Relaxed surfaces of AlGa7As4Sb4 (P2)

Miller indices refer to the conventional cell with roughly a = 5.9 Å, b = 5.9 Å, c = 11.8 Å, beta = 90.0°. A slab's termination, or an adsorbate's site, needn't be the most stable one. Unless it was free, the lattice is the bulk crystal's, which may come from another functional.

A (012) slab (3 Al, 12 As, 21 Ga and 12 Sb atoms), relaxed in r2SCAN+rVV10 with the first 16 atoms held:
48
Lattice="5.8805 0 0 0.004 16.6187 0 0 0 24.8737" pbc="T T F"
Ga 2.938 3.055 11.295
As 4.409 1.082 11.396
Sb 4.41 5.235 11.402
Ga 2.794 7.311 11.402
Sb 4.406 9.39 11.399
As 4.41 13.547 11.39
Ga 3.087 15.627 11.395
Ga 2.94 11.571 11.5
Al 5.881 13.438 13.36
Ga 5.735 1.092 13.471
Sb 1.467 3.17 13.474
As 1.467 7.319 13.476
Ga 0.142 9.394 13.478
As 1.471 11.469 13.476
Sb 1.474 15.632 13.475
Ga 5.879 5.348 13.579
Sb 4.616 1.067 6.946
Sb 4.558 5.263 6.941
As 4.521 9.375 7.051
As 4.619 13.48 7.051
Ga 3.387 15.475 7.636
Ga 3.226 3.135 7.728
Ga 3.463 11.463 7.713
Ga 3.311 7.409 7.794
Al 5.819 9.267 9.141
Ga 0.066 5.243 9.231
Ga 5.824 1.183 9.332
As 1.423 3.168 9.345
As 1.427 7.305 9.336
Sb 1.43 11.446 9.336
Ga 5.706 13.526 9.273
Sb 1.43 15.617 9.335
As 4.374 1.095 15.542
As 4.364 5.232 15.527
Ga 2.884 7.22 15.54
Sb 4.368 9.408 15.54
Sb 4.369 13.583 15.542
Ga 3.004 3.154 15.646
Ga 2.764 11.501 15.6
Ga 2.885 15.753 15.711
Al 0.38 0.975 17.084
Ga 0.288 5.263 17.146
Ga 0.443 9.544 17.237
Ga 0.517 13.568 17.177
As 1.669 11.542 17.818
As 1.611 15.639 17.827
Sb 1.628 3.142 17.935
Sb 1.674 7.334 17.927

A (100) slab (4 Al, 16 As, 28 Ga and 16 Sb atoms), relaxed in r2SCAN+rVV10:
64
Lattice="11.7296 0 0 0 11.7727 0 0 0 26.041" pbc="T T F"
Ga 9.86 3.451 7.193
Ga 5.973 1.542 8.289
Ga 0.017 7.302 8.312
Sb 1.878 3.401 8.403
Sb 3.945 5.47 8.388
Sb 1.755 9.073 8.371
Sb 4.161 11.607 8.393
As 10.412 0.21 8.504
As 7.159 8.694 8.483
Ga 8.796 10.327 8.541
As 7.527 3.19 8.662
As 10.09 5.748 8.69
Ga 8.841 1.49 10.03
Ga 8.693 7.416 10
Ga 5.791 10.183 10.025
Al 0.08 10.491 10.003
Ga 2.957 1.628 10.11
Ga 5.67 4.37 10.07
Al 0.157 4.567 10.089
Ga 2.923 7.254 10.116
As 1.531 0.081 11.473
As 4.343 8.801 11.477
Sb 10.304 8.867 11.527
Sb 7.278 0.008 11.553
As 4.413 2.938 11.617
Sb 10.329 3.003 11.58
Sb 7.259 5.871 11.561
As 1.452 5.951 11.631
Ga 2.934 10.323 12.831
Ga 2.928 4.435 12.903
Ga 0.044 1.337 12.978
Ga 5.828 7.542 12.975
Ga 5.896 1.656 13.066
Ga 11.679 7.224 13.063
Ga 8.796 10.322 13.138
Ga 8.79 4.436 13.21
As 10.271 0.064 14.41
As 7.311 8.825 14.424
Sb 1.419 2.98 14.514
Sb 4.446 5.894 14.488
Sb 1.394 8.889 14.461
Sb 4.464 11.758 14.48
As 7.38 2.915 14.564
As 10.192 5.968 14.568
Ga 8.801 1.367 15.926
Ga 8.766 7.515 15.931
Ga 3.031 1.53 16.041
Ga 5.933 4.297 16.016
Al 11.644 4.605 16.038
Ga 2.882 7.377 16.012
Ga 6.054 10.257 15.971
Al 11.567 10.453 15.952
As 4.196 9.076 17.379
As 1.633 11.634 17.351
Ga 2.927 4.441 17.5
As 1.312 6.096 17.537
As 4.565 2.808 17.558
Sb 7.563 5.72 17.648
Sb 9.846 9.287 17.638
Ga 11.707 1.415 17.729
Sb 9.969 3.187 17.67
Sb 7.779 11.356 17.653
Ga 5.751 7.429 17.752
Ga 1.864 9.337 18.848

A (012) slab (3 Al, 12 As, 21 Ga and 12 Sb atoms), relaxed in r2SCAN+rVV10 with the first 16 atoms held:
48
Lattice="5.8805 0 0 0.004 16.6187 0 0 0 24.8841" pbc="T T F"
Al 5.881 5.098 11.295
Ga 0.142 1.054 11.412
As 1.471 3.129 11.411
Sb 1.474 7.292 11.409
Ga 5.739 9.371 11.405
Sb 1.471 11.449 11.409
As 1.471 15.598 11.411
Ga 5.883 13.627 11.514
Ga 2.942 15.504 13.384
Sb 4.41 1.065 13.491
Ga 2.794 3.141 13.491
Sb 4.406 5.221 13.489
As 4.41 9.377 13.48
Ga 3.087 11.457 13.485
As 4.413 13.531 13.485
Ga 2.94 7.401 13.589
Sb 1.693 3.134 6.948
Sb 1.619 7.328 6.948
As 1.61 11.433 7.062
As 1.684 15.519 7.062
Al 0.46 0.905 7.639
Ga 0.29 5.196 7.726
Ga 0.518 13.505 7.709
Ga 0.377 9.479 7.795
Ga 3.01 7.31 9.236
Ga 2.887 11.334 9.178
Sb 4.368 1.048 9.342
Ga 2.884 3.235 9.342
As 4.366 5.225 9.348
As 4.376 9.369 9.34
Sb 4.374 13.502 9.348
Ga 2.762 15.577 9.289
As 1.42 7.285 15.539
Sb 1.431 11.465 15.546
As 1.431 3.145 15.555
Al 5.817 9.267 15.552
Ga 5.709 13.56 15.603
Sb 1.436 15.634 15.551
Ga 5.827 1.181 15.721
Ga 0.064 5.204 15.66
Ga 3.314 3.036 17.101
Ga 3.231 7.312 17.15
Ga 3.391 11.604 17.239
Ga 3.465 15.621 17.182
As 4.546 1.08 17.833
As 4.622 13.598 17.826
Sb 4.56 5.187 17.95
Sb 4.599 9.389 17.948

A (110) slab (3 Al, 12 As, 21 Ga and 12 Sb atoms), relaxed in r2SCAN+rVV10 with the first 16 atoms held:
48
Lattice="8.3204 0 0 0.0028 11.7296 0 0 0 24.8872" pbc="T T F"
Ga 3.233 2.935 11.3
Ga 7.391 8.791 11.301
Sb 1.05 4.4 11.404
As 5.21 4.399 11.401
As 1.048 10.256 11.399
Sb 5.209 10.26 11.406
Ga 7.187 2.936 11.503
Ga 3.028 8.791 11.506
Ga 5.109 5.863 13.38
Al 0.938 11.727 13.367
Sb 3.134 1.465 13.481
As 7.287 1.47 13.48
As 3.131 7.327 13.483
Sb 7.294 7.325 13.484
Ga 1.156 5.863 13.587
Ga 5.316 11.727 13.585
Sb 5.193 4.613 6.948
Sb 1.028 10.479 6.945
As 1.075 4.544 7.049
As 5.23 10.381 7.05
Ga 7.381 3.377 7.66
Ga 3.206 9.233 7.664
Ga 3.046 3.311 7.771
Ga 7.211 9.17 7.778
Al 5.107 11.687 9.137
Ga 0.955 5.825 9.162
As 3.13 1.431 9.317
Ga 5.311 5.79 9.346
As 7.291 7.29 9.321
Ga 1.153 11.659 9.346
Sb 7.294 1.42 9.358
Sb 3.132 7.279 9.364
Ga 7.389 2.859 15.545
Sb 5.216 4.355 15.525
Ga 3.23 8.718 15.541
Sb 1.054 10.216 15.53
As 1.053 4.357 15.562
As 5.211 10.222 15.573
Ga 3.041 2.897 15.725
Ga 7.198 8.756 15.724
Al 5.119 0.378 17.109
Ga 0.971 6.233 17.113
Ga 1.133 0.442 17.236
Ga 5.299 6.305 17.231
As 3.149 1.61 17.831
As 7.318 7.47 17.831
Sb 7.275 1.686 17.945
Sb 3.113 7.541 17.94

A (10-2) slab (3 Al, 12 As, 21 Ga and 12 Sb atoms), relaxed in r2SCAN+rVV10 with the first 16 atoms held:
48
Lattice="5.8864 0 0 0 16.6076 0 0 0 24.8667" pbc="T T F"
Ga 1.474 8.215 11.293
As 5.883 2.082 11.403
Al 1.31 4.163 11.399
As 5.883 6.244 11.396
Sb 0.003 10.394 11.397
Ga 1.62 12.467 11.399
Sb 0.003 14.54 11.401
Ga 1.474 0.111 11.505
Ga 4.415 1.988 13.379
As 2.944 0.017 13.478
Sb 2.945 4.17 13.479
Ga 4.561 6.245 13.476
Sb 2.945 8.319 13.473
As 2.944 12.473 13.474
Ga 4.27 14.548 13.476
Ga 4.415 10.501 13.573
Sb 5.685 6.227 6.946
Sb 5.739 10.421 6.945
As 5.677 2.025 7.054
As 5.736 14.516 7.053
Ga 1.032 4.016 7.631
Ga 1.184 8.295 7.731
Al 0.929 16.598 7.694
Ga 1.096 12.572 7.787
Ga 4.346 10.407 9.23
Ga 4.469 14.431 9.172
Ga 4.594 2.055 9.277
Sb 2.987 4.148 9.334
Ga 4.468 6.34 9.331
As 2.99 8.326 9.343
As 2.98 12.467 9.334
Sb 2.976 16.595 9.329
Sb 0.039 2.114 15.543
As 0.038 6.245 15.543
As 0.044 10.39 15.523
Ga 1.524 12.377 15.534
Sb 0.04 14.561 15.537
Ga 1.649 0.041 15.596
Ga 1.527 4.279 15.709
Al 1.394 8.31 15.659
Ga 4.035 6.132 17.08
Ga 4.12 10.422 17.134
Ga 3.893 2.108 17.172
Ga 3.969 14.696 17.233
As 2.738 0.084 17.815
As 2.803 4.181 17.825
Sb 2.816 8.289 17.941
Sb 2.731 12.488 17.923

A (102) slab (3 Al, 12 As, 21 Ga and 12 Sb atoms), relaxed in r2SCAN+rVV10 with the first 16 atoms held:
48
Lattice="5.8864 0 0 0 16.6133 0 0 0 24.8638" pbc="T T F"
Ga 4.415 14.595 11.292
Ga 4.561 2.038 11.396
As 5.883 4.118 11.401
Sb 0.003 8.27 11.399
Ga 4.27 10.344 11.396
Sb 0.003 12.419 11.393
As 5.883 16.571 11.391
Ga 4.415 6.093 11.501
Ga 1.474 4.215 13.372
Sb 2.945 2.036 13.471
As 2.944 6.188 13.472
Ga 1.62 8.262 13.472
As 2.944 10.337 13.472
Sb 2.945 14.489 13.474
Al 1.31 16.569 13.472
Ga 1.474 12.309 13.572
Sb 0.151 12.39 6.943
Sb 0.212 16.586 6.94
As 0.181 4.181 7.061
As 0.142 8.285 7.051
Ga 4.857 2.172 7.647
Ga 4.935 6.217 7.709
Ga 4.707 14.519 7.729
Ga 4.793 10.238 7.786
Ga 1.421 8.388 9.168
Ga 1.544 12.407 9.225
Sb 2.898 2.046 9.341
Al 1.272 4.141 9.267
Sb 2.903 6.22 9.333
As 2.909 10.349 9.331
As 2.899 14.485 9.343
Ga 1.419 16.47 9.33
Sb 5.852 4.088 15.54
Sb 5.848 8.252 15.531
Ga 4.357 10.436 15.537
As 5.842 12.42 15.528
As 5.849 16.567 15.544
Ga 4.239 6.162 15.591
Ga 4.483 14.5 15.646
Ga 4.363 1.924 15.706
Ga 1.85 0.063 17.088
Al 1.767 12.391 17.139
Ga 1.994 4.097 17.169
Ga 1.915 8.114 17.234
As 3.081 2.021 17.818
As 3.149 6.12 17.811
Sb 3.163 10.311 17.931
Sb 3.104 14.531 17.935
